Relaxed point defects in CdAlSbTe (Pmn21)

Each is one defect in a periodic cell, named by the atoms that it adds and removes. Nearby atoms may have rearranged, and its site needn't be the most stable one. Unless it was free, the lattice is the bulk crystal's, which may come from another functional.

Cd in place of one Te atom (Al12Cd13Sb12Te11, charge -5, atomic moments summing to 0.2 μB), relaxed in r2SCAN+rVV10:
48
Lattice="0 8.9718 -6.3546 0 8.9718 6.3546 13.2834 0 0" pbc="T T T"
Te 6.659 10.144 -4.551
Te 11.255 10.208 -4.611
Te 2.243 10.205 -4.513
Cd 11.114 7.679 -3.269
Cd 2.184 7.646 -3.178
Al 11.066 12.418 -3.179
Al 2.174 12.529 -3.23
Al 6.615 12.484 -3.216
Cd 6.64 7.625 -3.119
Sb 4.387 3.442 -1.739
Sb 8.786 3.364 -1.714
Sb 0.023 3.461 -1.737
Sb 4.4 12.526 -1.718
Sb 8.825 12.538 -1.72
Sb 13.276 12.466 -1.684
Te 4.408 7.799 -1.392
Te 8.899 7.794 -1.419
Te 13.259 7.783 -1.375
Cd 0.672 0.954 -0.623
Al 0.074 14.744 -0.275
Al 8.811 5.467 -0.088
Al 4.398 14.62 -0.057
Cd 4.43 1.237 -0.021
Al 0.042 5.451 -0.031
Al 4.313 5.485 -0.014
Cd 0.051 10.316 0.023
Cd 4.308 10.359 0.019
Cd 8.775 10.352 -0.019
Al 8.927 14.6 -0.022
Cd 8.96 1.215 0.077
Sb 11.021 5.429 1.377
Sb 6.595 5.561 1.433
Sb 2.182 14.453 1.442
Sb 6.649 14.488 1.434
Sb 11.162 14.391 1.469
Sb 2.183 5.723 1.583
Te 11.002 10.171 1.697
Te 2.203 10.023 1.844
Te 6.578 10.058 1.775
Cd 12.058 7.619 2.832
Al 2.19 12.372 3.068
Al 6.598 12.368 3.101
Al 11.04 12.384 3.195
Cd 6.58 7.504 3.529
Cd 1.211 7.523 4.241
Te 4.105 7.822 4.817
Te 9.067 7.812 4.831
Cd 11.971 8.032 5.594
